Relaxed surfaces of Pt3Mg2O10H4 (R-3)

Miller indices refer to the conventional cell with roughly a = 29.8 Å, c = 3.1 Å. A slab's termination, or an adsorbate's site, needn't be the most stable one. Unless it was free, the lattice is the bulk crystal's, which may come from another functional.

A (13-41) slab (48 H, 24 Mg, 120 O and 36 Pt atoms), relaxed in r2SCAN with the first 116 atoms held:
228
Lattice="17.3086 0 0 -7.903 16.121 0 0 0 28.5253" pbc="T T F"
O 15.425 2.066 11.438
Mg 1.815 4.876 11.442
O -3.163 11.732 11.381
O -5.614 12.591 11.362
H 5.029 4.198 11.466
Pt -2.57 6.899 11.46
O 7.106 10.497 11.539
H 16.203 1.513 11.557
O 10.227 2.498 11.704
H 1.281 0.189 11.795
Pt 3.473 7.4 11.756
H -3.132 15.012 11.845
O 4.895 3.329 11.879
O 8.891 12.992 11.872
Pt 11.857 1.373 12.031
H 9.644 12.39 11.991
O -0.066 4.266 12.065
Pt -3.388 9.849 12.123
Pt 5.266 9.849 12.123
O -4.03 14.71 12.056
Pt 6.579 2.205 12.215
O 14.563 4.988 12.19
O -6.71 15.433 12.181
H 0.889 7.309 12.255
O 13.541 0.248 12.367
H 13.664 4.687 12.401
O 1.642 6.707 12.374
O 8.209 1.079 12.542
H -0.154 3.389 12.451
Pt 7.06 12.298 12.49
H 2.233 2.065 12.689
O 3.427 9.201 12.707
O 3.011 1.512 12.808
Pt -4.206 12.8 12.786
Mg 8.718 14.823 12.804
H 5.503 15.501 12.78
O -1.162 7.107 12.884
O -3.613 7.967 12.865
O 12.961 2.748 13.025
O 5.256 11.64 13.073
O 7.767 3.544 13.214
Mg 14.699 1.713 13.341
O 2.462 4.246 13.367
H -0.09 0.858 13.497
O -4.405 10.94 13.515
O 6.942 14.053 13.47
Mg -5.163 15.707 13.525
Pt 9.406 2.385 13.554
H 1.593 3.912 13.61
Mg -1.237 5.184 13.583
O 3.967 6.838 13.638
O -1.996 9.951 13.593
O 16.349 0.524 13.741
Mg 4.112 3.057 13.767
O 11.045 1.226 13.894
O 5.653 9.251 14.035
O 5.85 2.022 14.082
O -2.788 12.924 14.243
O -5.238 13.784 14.224
O -1.508 3.258 14.3
H 5.405 5.39 14.328
Mg 2.19 6.068 14.304
Pt -2.194 8.091 14.322
H -0.73 2.705 14.418
O 7.482 11.69 14.401
O 10.603 3.691 14.566
Pt 3.848 8.593 14.618
H 5.147 0.083 14.707
H 1.657 1.381 14.657
O 5.27 4.522 14.74
O 9.267 14.184 14.734
Pt 12.232 2.565 14.893
O 0.309 5.458 14.926
H 10.019 13.582 14.853
O -3.655 15.903 14.917
O 1.569 0.504 15.043
Pt -3.012 11.042 14.985
Pt 5.642 11.042 14.985
Pt 6.955 3.397 15.076
O -2.37 6.181 15.052
H 1.265 8.501 15.117
O 13.917 1.441 15.229
O 2.017 7.899 15.236
H 0.222 4.581 15.313
H 14.04 5.879 15.263
O 8.584 2.272 15.403
Pt 7.436 13.491 15.351
H 13.782 0.572 15.642
H 2.608 3.257 15.551
O 3.802 10.394 15.568
Pt -3.83 13.992 15.648
O 3.386 2.704 15.67
O -0.786 8.3 15.745
O -3.237 9.159 15.727
Mg 9.094 16.015 15.665
O 13.337 3.941 15.887
O 5.631 12.832 15.935
O 8.142 4.736 16.076
Mg 15.075 2.906 16.203
O 2.837 5.438 16.229
O 7.317 15.245 16.332
Mg 3.116 0.778 16.387
H 0.285 2.05 16.359
Pt 9.781 3.577 16.416
Mg -0.862 6.377 16.444
O -4.029 12.133 16.377
H 1.969 5.105 16.472
O 4.342 8.03 16.5
O -1.62 11.143 16.454
O -0.584 1.717 16.603
Mg 4.488 4.249 16.629
O 11.42 2.419 16.756
O 6.226 3.214 16.944
O 6.028 10.444 16.897
O -2.412 14.117 17.105
O -4.863 14.976 17.086
H 1.726 1.795 6.638
O 14.469 4.629 7.063
O 2.049 1.813 7.541
O 2.83 4.78 7.607
H 14.84 0.319 7.84
O -3.204 7.468 7.825
Mg 14.976 2.935 7.945
O -2.469 16.076 7.986
Mg 3.654 0.817 8.067
O 4.659 6.966 8.218
O 14.877 1.055 8.452
Mg 1.503 3.546 8.498
O -3.87 10.452 8.475
H 8.937 11.162 8.549
H 10.391 14.091 8.495
Pt 14.178 5.646 8.599
O 6.473 9.407 8.562
H 4.926 3.075 8.739
H -3.546 13.586 8.758
H -0.49 2.134 8.946
O -0.488 3.099 8.863
Pt 3.021 6.098 8.885
O 8.317 11.815 8.881
O 4.627 2.226 9.079
O -4.426 13.405 9.107
Pt -3.833 8.597 9.224
Pt 4.815 8.566 9.239
Pt 6.276 0.941 9.343
H 0.48 5.988 9.37
O 10.08 14.364 9.361
H 1.921 0.477 9.52
O 14.13 3.777 9.503
O 1.194 5.361 9.552
Pt 6.639 10.993 9.634
O 0.042 16.063 9.623
O 2.812 0.252 9.819
H 13.309 3.329 9.849
O -1.671 5.937 9.946
O 2.994 7.928 9.864
Pt -4.534 11.548 9.898
Mg 8.408 13.512 9.988
O 13.283 6.768 10.073
O 4.837 10.392 10.241
H 8.726 15.713 10.278
Mg 14.363 0.653 10.405
O 12.732 1.785 10.389
O 7.435 2.291 10.366
O 2.101 3.017 10.452
Mg -5.555 14.457 10.523
O 6.604 12.792 10.599
Pt 9.047 1.084 10.735
H 1.263 2.595 10.668
Mg -1.59 3.963 10.702
O -2.436 8.767 10.706
O 12.521 9.728 10.692
O 3.586 5.678 10.763
O 7.955 15.406 10.776
Mg 3.724 1.836 10.889
O 10.652 0.072 11.211
O 5.547 0.837 11.189
O 5.259 8.076 11.165
Mg 2.495 7.279 17.124
O -1.265 4.484 17.19
O 10.987 4.916 17.163
Pt -1.886 9.3 17.208
O 7.864 12.957 17.253
H 5.569 1.221 17.425
H 5.825 6.552 17.357
H -0.393 4.219 17.511
Pt 4.241 9.834 17.476
O 4.672 0.928 17.648
O 9.664 15.503 17.569
Pt 12.464 3.8 17.739
O 5.661 5.664 17.704
O 0.765 6.547 17.68
H -6.931 14.875 17.746
O -1.985 7.438 17.939
Pt -2.657 12.244 17.894
Pt 6.033 12.303 17.858
Pt 7.349 4.587 17.97
O 1.985 1.621 18.15
H 1.996 2.587 18.06
O 14.158 2.648 18.174
O 8.966 3.42 18.243
H -2.876 7.189 18.219
Pt 7.821 14.798 18.211
O 2.608 8.972 18.252
H 0.395 6.825 18.52
O 4.379 11.459 18.52
Pt -3.438 15.177 18.533
Mg -0.013 1.232 18.565
H 13.942 1.82 18.621
O 3.859 3.65 18.615
H 1.966 9.6 18.591
O -2.643 10.388 18.611
O 13.51 5.215 18.672
O 6.171 13.935 18.848
Mg 15.276 4.136 19.047
H 4.127 4.411 19.133
Mg 3.752 1.814 19.16
O -3.422 13.345 19.269
O 15.889 0.047 19.437
O -0.437 2.996 19.425
O 11.467 3.406 19.384
O 8.227 5.397 19.438
Pt 9.975 4.557 19.603
O 4.13 0.071 20.058
H 0.018 3.163 20.252
Pt 12.931 5.612 20.512
O -2.416 5.249 20.684
O 11.091 5.597 20.7
H -2.088 5.321 21.582

A (24-61) slab (48 H, 24 Mg, 120 O and 36 Pt atoms), relaxed in r2SCAN with the first 93 atoms held:
228
Lattice="17.3086 0 0 -7.5273 17.5484 0 0 0 25.994" pbc="T T F"
H 13.406 0.195 10.947
H 1.593 4.802 11.027
Pt -2.194 9.041 11.047
Mg 14.699 2.589 11.12
Mg 9.094 17.079 11.081
Pt 9.406 3.286 11.22
Pt -3.012 12.061 11.22
Pt 5.642 12.061 11.22
Pt 7.436 14.537 11.183
Mg 4.112 3.984 11.321
Pt 3.848 9.585 11.258
H -0.09 1.77 11.414
Mg 2.19 7.043 11.36
Pt -3.83 15.08 11.394
H 5.405 6.378 11.494
Mg 2.74 0.52 11.649
O 16.349 1.481 11.708
O 11.045 2.199 11.745
O 5.85 3.014 11.801
O -1.508 4.27 11.814
H 1.265 9.576 11.765
O 3.802 11.517 11.902
O 5.631 13.982 11.866
O 7.317 16.428 11.864
H -0.73 3.743 12.021
O 10.603 4.74 12.006
O 5.27 5.588 12.043
O 2.017 9.001 11.981
O 0.309 6.542 12.073
O -2.37 7.276 12.08
H 14.04 7.012 12.337
O -3.237 10.324 12.259
O -0.786 9.479 12.418
O -4.029 13.364 12.416
H 1.657 2.476 12.472
Pt 12.232 3.683 12.512
Pt 6.955 4.534 12.557
H 0.222 5.74 12.598
H 5.147 1.204 12.733
O -1.62 12.4 12.654
O -4.863 16.285 12.652
O -2.412 15.44 12.811
O 4.248 0.941 12.99
O 1.569 1.674 12.996
O 13.917 2.628 13.027
H 2.608 4.473 13.049
O 8.584 3.476 13.064
O 9.642 16.763 13.089
O 4.342 9.337 13.206
O 6.028 11.782 13.204
O 7.857 14.248 13.168
O 3.386 3.947 13.256
O 13.337 5.202 13.269
O 8.142 6.018 13.325
H -6.914 16.189 13.305
O 2.837 6.735 13.362
Mg -0.862 7.696 13.421
H 13.782 1.838 13.576
Mg -0.312 1.173 13.71
Mg 15.075 4.232 13.749
H 1.969 6.446 13.656
Pt -1.819 10.685 13.676
Pt 9.781 4.93 13.849
Pt -2.637 13.704 13.849
Pt 6.018 13.704 13.849
Pt 7.811 16.18 13.812
Pt 4.224 11.228 13.887
H 0.285 3.414 14.043
Mg 4.488 5.627 13.95
Mg 2.566 8.686 13.989
Pt -3.455 16.723 14.023
H 5.781 8.021 14.123
Mg 3.116 2.163 14.278
O -0.584 3.124 14.337
O 11.42 3.842 14.374
O 6.226 4.657 14.43
O -1.132 5.913 14.443
H 1.64 11.219 14.394
O 15.22 0.523 14.493
O 4.178 13.16 14.531
O 6.007 15.625 14.495
O 10.978 6.383 14.635
O 2.393 10.645 14.61
H -0.354 5.386 14.65
O 5.646 7.231 14.672
O 0.685 8.185 14.703
O -1.994 8.919 14.709
O -2.861 11.968 14.888
H -2.893 8.656 14.966
O -0.411 11.123 15.047
O -3.653 15.007 15.045
H 2.032 4.119 15.101
Pt 12.608 5.326 15.142
H -6.512 15.596 6.942
H 2.684 0.596 7.062
H -3.224 15.08 7.24
O 13.957 5.848 7.37
O -3.135 8.87 7.406
H 9.272 12.771 7.435
O -3.643 11.976 7.528
H 1.761 2.965 7.616
O 3.178 6.341 7.61
O -4.104 14.983 7.616
O 8.664 13.475 7.674
O 5.035 8.597 7.828
O 6.829 11.074 7.761
O -6.83 15.988 7.758
O 2.922 0.559 7.989
O 12.946 2.353 8.173
O 2.332 3.406 8.248
Pt 9.303 1.831 8.314
O 7.55 2.333 8.298
H 16.702 0.023 8.41
H -0.627 5.36 8.368
Pt -3.021 7.229 8.547
Mg 8.811 15.317 8.505
Mg 14.503 1.189 8.614
Mg 13.777 4.142 8.577
Pt 3.4 7.849 8.637
Pt -3.575 10.285 8.598
Pt 5.188 10.339 8.577
Pt 6.999 12.807 8.566
Mg 1.846 5.253 8.731
Pt -4.2 13.332 8.749
O 10.785 0.805 8.792
Mg 3.804 2.1 8.832
H 5.202 4.514 8.767
Mg -5.155 16.383 8.84
O 8.344 17.345 8.853
O 15.335 2.913 9.138
H 0.868 7.838 9.121
H -1.128 3.399 9.153
O -0.144 5.067 9.15
O 6.995 14.735 9.239
O 3.377 9.809 9.307
O 5.203 12.302 9.28
O 10.298 3.204 9.419
O 4.968 3.794 9.364
O 1.589 7.274 9.432
O 5.478 1.255 9.583
H 1.146 0.72 9.698
O -1.399 7.823 9.652
O 14.3 5.66 9.849
O -3.718 8.676 9.794
Pt 11.897 2.068 9.85
O -4.44 11.69 9.87
Pt 6.643 2.724 10.001
O -2.095 10.751 9.977
O -5.192 14.645 9.997
O -2.841 13.796 10.159
H -2.776 17.155 10.166
O 1.172 0.006 10.346
H 2.24 2.719 10.251
O 13.55 0.974 10.377
O -3.676 16.814 10.358
H 13.589 5.777 10.49
O 7.466 12.622 10.519
O 9.271 15.119 10.492
O 3.973 7.731 10.556
O 5.636 10.158 10.565
O 2.992 2.324 10.715
O 12.984 3.554 10.65
O 7.783 4.355 10.69
O 2.461 5.109 10.736
Mg -1.166 5.99 10.699
H 10.051 14.58 10.712
O 8.199 1.817 10.757
H 5.605 2.824 15.162
Pt 7.325 6.181 15.16
O 3.145 0.362 15.342
O -1.264 14.074 15.262
H 0.627 7.51 15.391
O -2.029 17.069 15.414
O 4.717 2.567 15.46
O 0.324 0.968 15.649
O 2.055 3.338 15.681
O 14.28 4.263 15.667
O 8.917 5.094 15.669
O 13.763 6.823 15.82
O 8.527 7.627 15.77
O 4.677 11.059 15.839
O 6.449 13.491 15.795
O 8.278 15.976 15.763
H 1.026 0.357 15.912
O 3.78 5.582 16.109
H 2.869 5.894 16.075
O 3.265 8.475 16.1
H 14.059 3.511 16.229
Mg -0.423 9.4 16.188
Mg 0.077 2.912 16.33
Pt -1.494 12.385 16.316
Pt 15.784 0.395 16.417
Mg -1.734 5.973 16.47
Pt 10.01 6.608 16.486
Pt 4.645 12.999 16.49
Pt -2.276 15.389 16.515
Pt 6.456 15.46 16.477
Mg 4.803 7.316 16.568
H 2.455 8.254 16.582
Mg 2.865 10.488 16.565
Pt 4.553 0.862 16.664
Mg 3.775 3.694 16.772
O -0.221 4.738 16.923
O 6.422 6.083 16.916
O 11.765 5.539 17.015
O -0.832 7.652 17.01
O 6.611 17.211 17.214
O 11.188 8.033 17.259
O 1.206 9.838 17.324
O 4.8 14.739 17.282
O 15.991 1.918 17.435
O -1.574 10.712 17.413
O 2.972 12.341 17.375
Pt 12.806 7.132 17.516
O -2.238 13.676 17.537
H 2.35 13.046 17.569
O -2.962 16.729 17.705
H 0.148 5.033 17.757
H -2.399 10.68 17.903
O 4.123 2.15 17.958
H -0.752 7.677 17.966
H 0.864 10.23 18.129
O 14.452 6.159 18.21
O 9.108 6.659 18.206
Pt 7.305 7.042 18.339
O 5.427 7.768 18.423
H 14.157 5.439 18.776
H 5.26 8.418 19.107

A (5-2-31) slab (48 H, 24 Mg, 120 O and 36 Pt atoms), relaxed in r2SCAN with the first 102 atoms held:
228
Lattice="17.2144 0 0 -8.1351 16.798 0 0 0 27.4591" pbc="T T F"
Mg 10.479 9.071 11.425
O 1.447 10.596 11.379
O 4.077 2.187 11.547
O -3.749 11.397 11.482
O 6.106 12.641 11.576
H -4.272 14.857 11.589
Mg -7.477 15.579 11.599
H 6.89 12.13 11.8
O 5.119 15.462 11.773
O 5.835 4.767 11.926
O 0.919 13.15 11.908
Pt 2.25 1.471 11.973
O 12.272 1.582 11.977
O -4.413 13.996 12.015
O 7.826 14.87 11.976
H 4.221 15.183 12.015
H -0.368 1.248 12.143
O 14.739 0.811 12.23
O 11.368 4.508 12.187
Pt 3.973 4.06 12.349
O 7.551 7.413 12.29
H 9.29 10.899 12.281
Pt 2.545 12.041 12.303
O 0.395 0.708 12.407
Pt -2.734 12.877 12.395
H 7.736 14.02 12.417
O 13.793 3.613 12.51
O 10.422 7.31 12.468
H 8.314 6.873 12.555
O 12.889 6.539 12.721
Pt 5.696 6.65 12.725
H -4.41 9.735 12.683
O 9.2 10.049 12.722
O 4.224 10.923 12.682
O 2.111 3.353 12.772
O -1.108 11.769 12.789
O 11.906 9.456 12.925
H 10.136 12.789 12.898
Mg 7.288 9.34 13.098
H 4.083 10.062 13.108
O 10.92 12.278 13.122
O 3.87 5.934 13.151
O 3.56 13.521 13.216
O -1.636 14.323 13.319
Mg 6.547 15.848 13.273
Pt 13.605 1.879 13.505
Mg 5.289 12.471 13.531
O -6.928 15.1 13.534
O 5.484 8.486 13.552
Pt 12.675 4.783 13.73
H 7.8 11.592 13.684
Pt 0 13.182 13.73
H 9.414 14.773 13.775
O 2.651 1.081 13.907
O 6.928 11.265 13.925
Mg -5.289 13.894 13.928
Pt 11.744 7.688 13.954
O 1.636 12.042 14.14
Mg 10.668 10.517 14.187
O -3.56 12.843 14.244
O 4.265 3.633 14.309
O 6.295 14.087 14.337
Mg 0.847 0.227 14.361
H -4.083 16.303 14.351
O 13.443 0.11 14.534
H 7.079 13.576 14.561
Pt 2.439 2.917 14.734
O 12.461 3.028 14.738
O 6.024 6.214 14.687
O 1.108 14.596 14.67
O 8.015 16.316 14.737
O -4.224 15.442 14.777
H 4.41 16.629 14.776
H -0.179 2.694 14.904
O 11.556 5.954 14.949
O 14.928 2.257 14.992
H 9.478 12.345 15.042
Pt 4.162 5.507 15.11
O 7.74 8.859 15.052
Pt 2.734 13.488 15.064
O 0.584 2.154 15.169
O 10.61 8.756 15.229
Pt -2.545 14.324 15.156
H 7.925 15.466 15.179
O 13.982 5.059 15.272
H 8.503 8.319 15.317
H -4.221 11.182 15.445
O 4.413 12.369 15.444
O 2.3 4.799 15.533
O 13.077 7.985 15.482
Pt 5.885 8.096 15.486
O 9.389 11.495 15.483
O -0.919 13.215 15.551
O -5.119 10.903 15.686
H -6.89 14.235 15.659
O 4.058 7.38 15.912
Mg 7.477 10.786 15.86
H 4.272 11.508 15.87
O -6.106 13.724 15.883
Mg 14.871 0.496 16.034
O 3.749 14.968 15.977
O -1.447 15.769 16.081
H 9.993 5.825 6.433
H 10.539 9.243 6.667
H 9.653 12.109 7.091
O 10.533 2.971 7.386
O 9.925 6.046 7.363
O 10.626 9.257 7.62
Pt -0.269 10.737 7.839
O 1.459 9.953 7.913
O -1.998 11.431 7.949
O 10.139 12.314 7.891
O -6.023 15.346 7.996
Pt 11.291 1.59 8.418
Mg 11.425 10.867 8.491
O 3.784 0.891 8.623
Pt 10.427 4.489 8.55
Mg 10.341 7.586 8.624
H -4.415 13.248 8.634
H 7.54 12.802 8.683
Mg 9.724 14.105 8.726
O 5.499 3.448 8.999
H 7.934 5.392 9.103
O -4.097 9.934 9.138
H 8.928 9.32 9.223
O 0.636 11.87 9.216
O -4.609 12.468 9.167
O 7.806 13.548 9.223
Pt -6.027 16.781 9.154
O 7.212 5.999 9.309
O 12.072 0.211 9.372
Pt 2.312 10.743 9.419
H 8.553 16.524 9.437
O 4.049 9.742 9.547
Pt 3.814 2.552 9.552
Pt -2.934 11.333 9.642
O 9.344 15.993 9.649
H 3.933 8.796 9.708
O 10.98 2.992 9.787
O 10.247 5.943 9.804
O 8.945 8.545 9.797
O 6.612 16.266 9.755
O 13.678 2.209 9.898
Pt 5.524 5.119 9.948
H 12.572 8.41 9.94
O 1.957 1.876 10.016
O 12.782 5.086 10.128
H 9.779 11.258 10.104
O 11.708 7.987 10.156
Mg 7.19 7.755 10.332
O -1.386 10.301 10.277
O 3.693 4.449 10.409
O 10.607 10.852 10.385
O 3.387 12.059 10.497
Mg 6.541 14.42 10.5
O -1.834 12.843 10.556
Pt 13.445 0.447 10.719
H 7.486 10.16 10.705
H 9.303 13.323 10.733
O 10.193 13.703 10.731
O 5.359 7.005 10.776
Mg 5.047 10.94 10.843
Pt 12.507 3.333 10.983
Pt -0.232 11.711 10.984
O 6.684 9.756 11.051
Mg -5.495 12.434 11.127
O -5.653 16.492 11.098
Pt 11.589 6.218 11.198
Pt 13.742 3.356 16.249
O 5.655 9.881 16.348
Mg 5.521 13.91 16.329
O -6.64 16.619 16.443
Pt 12.85 6.245 16.519
Pt 0.158 14.675 16.538
O 2.766 2.577 16.683
Pt 11.834 9.124 16.711
O 7.054 12.669 16.73
H 7.95 13.036 16.746
Mg -5.063 15.336 16.665
H -7.423 16.189 16.804
O 1.844 13.556 16.897
O -3.465 14.044 16.883
Mg 10.726 11.96 16.985
Mg 0.947 1.82 17.112
O 4.434 5.124 17.056
O 6.503 15.561 17.117
O 13.584 1.591 17.312
O 12.49 4.48 17.282
O 1.359 16.038 17.293
H 7.322 15.164 17.438
H 12.681 1.335 17.55
Pt 2.6 4.456 17.507
O 6.168 7.706 17.451
O 16.377 1.032 17.629
O 15.186 3.653 17.574
O 11.638 7.401 17.555
O 7.874 10.368 17.825
Pt 2.964 15.074 17.757
O -3.042 6.501 17.898
Pt 4.307 7.024 17.906
O 11.103 10.247 17.996
O 0.893 3.585 18.132
H 16.393 0.264 18.212
H 0.138 4.186 18.159
H 8.568 9.783 18.152
O 9.4 12.813 18.232
O 4.631 13.887 18.207
O -0.743 14.478 18.235
Pt 5.994 9.605 18.297
Pt -2.558 14.832 18.401
O 2.619 6.131 18.456
O -4.451 15.538 18.574
Mg 7.473 12.284 18.745
H 4.383 13.101 18.708
Mg 14.986 1.983 18.792
Pt -2.357 5.075 18.848
O 4.317 8.701 18.817
H 9.733 13.512 18.799
O 3.823 16.267 18.892
Mg 5.709 15.485 19.059
H -4.56 16.189 19.269
O 5.987 11.054 19.443
O 7.049 14.069 19.586
O 14.732 0.322 19.821
O 15.268 3.522 20.051
H 7.615 14.325 20.317
H 14.705 0.399 20.776
H 15.375 3.722 20.981

A (05-51) slab (48 H, 24 Mg, 120 O and 36 Pt atoms), relaxed in r2SCAN with the first 112 atoms held:
228
Lattice="17.954 0 0 -6.7135 16.6515 0 0 0 27.9686" pbc="T T F"
O -5.796 14.813 11.425
O 4.308 16.064 11.447
O 2.954 0.249 11.595
H 2.205 0.852 11.557
H -0.095 2.339 11.59
O 15.37 4.114 11.612
H 10.985 11.847 11.615
O 10.265 12.496 11.568
O 8.288 10.132 11.705
O 6.266 7.824 11.811
Pt -3.408 12.038 11.833
O 4.382 5.528 11.862
O -0.772 6.145 11.89
O 10.857 1.942 11.991
O 2.684 3.048 12.024
H 14.499 3.898 11.981
Pt 12.439 0.717 12.147
O 14.822 7.188 12.185
Mg 4.294 1.763 12.253
O 7.364 16.141 12.303
O 5.988 0.618 12.374
H 1.845 2.799 12.423
H 5.812 4.02 12.429
Mg 10.364 14.392 12.374
O -1.292 9.084 12.502
Pt 8.514 11.988 12.512
Mg -4.04 15.052 12.489
Pt 6.526 9.667 12.612
Mg -0.863 4.282 12.736
Pt 4.538 7.346 12.713
O -3.611 10.25 12.723
H 7.239 15.314 12.795
H 11.206 16.535 12.802
O 13.777 2.064 12.851
O 5.687 3.193 12.922
Mg 2.687 4.942 12.851
Mg 15.47 0.92 12.972
O -1.771 12.145 13.04
Pt 7.325 1.966 13.078
O 8.908 0.74 13.234
H -1.448 15.436 13.244
O 10.367 16.286 13.201
O -4.13 13.189 13.335
Pt -1.495 7.296 13.392
O 6.786 11.51 13.414
O 8.67 13.806 13.363
O 4.764 9.202 13.52
H 1.906 0.343 13.635
O 16.811 2.433 13.63
H 2.066 7.487 13.61
O -2.319 15.22 13.613
H -0.395 1.83 13.668
O 2.787 6.838 13.657
O 8.744 3.27 13.778
O 0.893 4.521 13.8
Pt 10.335 2.012 13.948
Pt -1.999 10.338 13.948
O 11.927 0.754 14.118
O -4.89 16.154 14.096
H 3.111 2.194 14.228
O 11.17 13.838 14.239
O 3.859 1.591 14.266
H 0.81 3.681 14.261
O -1.678 5.456 14.283
H 11.89 13.188 14.286
O 9.193 11.473 14.376
O 5.287 6.869 14.533
O 7.171 9.165 14.482
Pt -2.503 13.379 14.504
O 0.133 7.486 14.561
O 11.762 3.283 14.662
O 3.589 4.389 14.695
H 15.404 5.239 14.652
Pt 13.345 2.058 14.818
Mg 5.2 3.104 14.924
O -2.227 8.53 14.856
O 14.983 0.831 14.974
O 6.893 1.96 15.045
Mg 11.27 15.733 15.045
H 2.75 4.14 15.094
H 6.718 5.362 15.101
O -0.386 10.425 15.173
Pt 9.419 13.329 15.183
Mg -3.134 16.393 15.16
Pt 7.431 11.008 15.284
Mg 0.042 5.624 15.407
Pt 5.443 8.687 15.384
O -2.706 11.591 15.394
H 14.858 0.003 15.467
H 0.871 1.225 15.473
O 14.682 3.405 15.522
Mg 3.592 6.284 15.522
Mg 16.376 2.261 15.643
O 6.593 4.534 15.593
Pt 8.231 3.307 15.749
O -0.865 13.487 15.711
H 6.171 0.126 15.915
O 0.032 0.976 15.872
O 9.813 2.082 15.905
O -3.225 14.53 16.006
O 9.575 15.147 16.034
Pt -0.589 8.637 16.063
O 7.691 12.852 16.085
O 5.669 10.544 16.191
H 2.812 1.684 16.306
H 0.511 3.171 16.34
O -0.238 3.774 16.301
O 3.692 8.179 16.328
H 2.972 8.828 16.281
O -1.414 16.561 16.284
O 9.649 4.611 16.449
O 1.798 5.862 16.471
O 14.101 6.257 7.299
H 15.119 2.211 7.644
Pt 15.082 4.736 7.687
H -3.483 12.365 7.662
O 13.473 9.296 7.783
H 11.291 13.185 7.918
H -4.893 15.596 8.048
O 15.643 2.85 8.131
O -4.303 12.319 8.161
H 9.654 10.41 8.425
H 1.494 1.554 8.538
Pt 13.65 7.534 8.6
O 9.144 11.134 8.796
O 11.116 13.538 8.793
O 3.016 4.567 8.916
O 7.112 8.899 8.948
O -4.446 15.447 8.883
O 5.105 6.587 9.077
O -1.684 4.938 9.24
Pt 13.561 10.578 9.165
O 2.031 1.71 9.317
O -1.424 15.963 9.506
Mg 3.416 0.239 9.582
Mg -4.993 13.672 9.635
H 5.074 2.478 9.718
Mg 9.523 12.89 9.717
H 10.041 15.091 9.732
O 13.76 6.114 9.847
Pt 5.537 8.225 9.939
Pt 7.555 10.521 9.861
O -2.051 7.799 9.981
Mg 16.109 3.03 10.077
Pt 3.538 5.899 10.063
Mg 1.801 3.481 10.153
O 13.389 8.841 10.158
O 4.807 1.729 10.261
O 9.291 14.894 10.313
O 13.129 0.899 10.355
O -2.746 10.805 10.353
Mg 7.928 16.329 10.422
Pt 6.43 0.421 10.461
H -2.372 14.003 10.499
O 12.949 11.843 10.647
O 1.361 16.012 10.586
H 16.834 0.696 10.716
Pt -2.438 6.042 10.715
O 7.801 12.38 10.677
O 15.98 1.123 10.839
O 5.837 10.107 10.784
H -5.784 15.549 10.799
O 3.808 7.778 10.888
O -3.232 13.861 10.922
H 1.089 6.018 11.011
O 7.843 1.805 11.121
O -0.042 3.157 11.076
O 1.811 5.368 11.062
Pt 9.439 0.529 11.324
Pt -2.914 8.982 11.281
Pt 11.236 3.357 16.613
Pt -1.166 11.664 16.649
O 2.799 0.862 16.819
O 12.793 2.084 16.759
O 1.09 8.652 16.93
H -5.132 14.631 16.947
O -5.813 15.312 16.851
H 1.801 5.059 17.008
O -0.777 6.825 16.959
O 10.143 12.905 17.017
O 12.645 4.609 17.114
O 8.122 10.57 17.114
O 6.168 8.279 17.223
Pt -1.636 14.709 17.224
O 4.898 2.896 17.255
O -1.444 9.836 17.346
H 4.057 3.35 17.39
H -1.634 6.676 17.381
Pt 14.125 3.406 17.505
O 4.559 5.8 17.503
Mg 6.181 4.623 17.574
Mg 0.908 0.555 17.732
O 15.835 2.223 17.715
O 7.797 3.398 17.698
Mg 4.606 0.956 17.776
Pt 10.386 14.796 17.835
Mg 1.105 6.973 18.026
Pt 6.404 10.153 18.037
Pt 8.405 12.458 17.954
O -1.678 12.917 18.031
H 3.811 5.564 18.067
H 7.656 6.743 18.145
H 15.679 1.432 18.246
Mg 4.424 7.794 18.173
O 15.38 4.782 18.266
Mg -0.629 3.745 18.379
O 0.847 2.349 18.515
O 10.699 3.373 18.538
Pt 9.177 4.669 18.461
O 7.52 5.848 18.484
O -1.88 15.851 18.702
O 8.818 14.109 18.808
O 0.458 5.349 18.926
O 6.822 11.793 18.935
O 10.862 16.197 18.939
O 2.767 7.286 19.089
O 4.828 9.536 19.11
O 13.328 3.151 19.291
H 1.257 2.475 19.373
H 4.288 10.259 19.439
Pt 12.001 4.462 19.673
O 10.332 5.456 19.732
H 0.63 5.244 19.864
H 2.676 7.481 20.022
Pt 15.126 4.961 20.193
O -1.218 3.794 20.395
O 13.351 5.438 20.533
H 16.424 2.96 20.767
